InRuF4 (P-43m)

InRuF4 was built from InTiF4 (P-43m; itself a randomly generated crystal) by replacing Ti by Ru.

We optimised the atoms and lattice with plane-wave PBEsol in Quantum ESPRESSO, keeping the symmetry. For comparison we relaxed it with the machine-learned potential MACE-MPA-0.

Computing times, on virtual CPUs of a shared server
Method | k-points | One run
PBEsol (Quantum ESPRESSO) | 7×7×7 | 1.8 min on 2 CPUs
r2SCAN (VASP) | 7×7×7 | not given
MACE-MPA-0 | n/a | under 1 s on 1 CPU
One run is the wall time to compute the 6-atom cell from scratch, at fixed geometry with those k-points, plus any analysis of its bands, orbitals and charges, which differs between methods.

A machine-learned potential finds that this structure, once disturbed, distorts and gains at least 245 meV per atom. The density of states is a broadened average over interpolated bands, and can be 20% or more from the value at the Fermi level itself. PBEsol often misses the gap of magnetic compounds like this one. Bulk InRuF4 was computed with parallel spins. At its relaxed geometry under PBEsol, the lower of two antiparallel starts ends about 50 meV per magnetic atom higher, and no other order was tried.

The crystal is cubic (P-43m). Its primitive cell in POSCAR format:
InRuF4
1.0
-4.8947 0 0
0 0 4.8947
0 4.8947 0
F Ru In
4 1 1
Direct
0.7571 0.2429 0.2429
0.2429 0.2429 0.7571
0.2429 0.7571 0.2429
0.7571 0.7571 0.7571
0 0 0
0.5 0.5 0.5

At 0 K, MACE-MPA-0 finds almost no stiffness against one strain.

Formation energy (eV/atom): PBEsol gives −1.193
Spin moment per atom (μB): PBEsol gives 0.58
Volume per atom (Å³): PBEsol gives 19.54, MACE-MPA-0 gives 19.88
Density of states at E_F (states/eV per atom): PBEsol gives 0.98

It has no band gap in PBEsol, and the states at the Fermi level are mainly Ru d.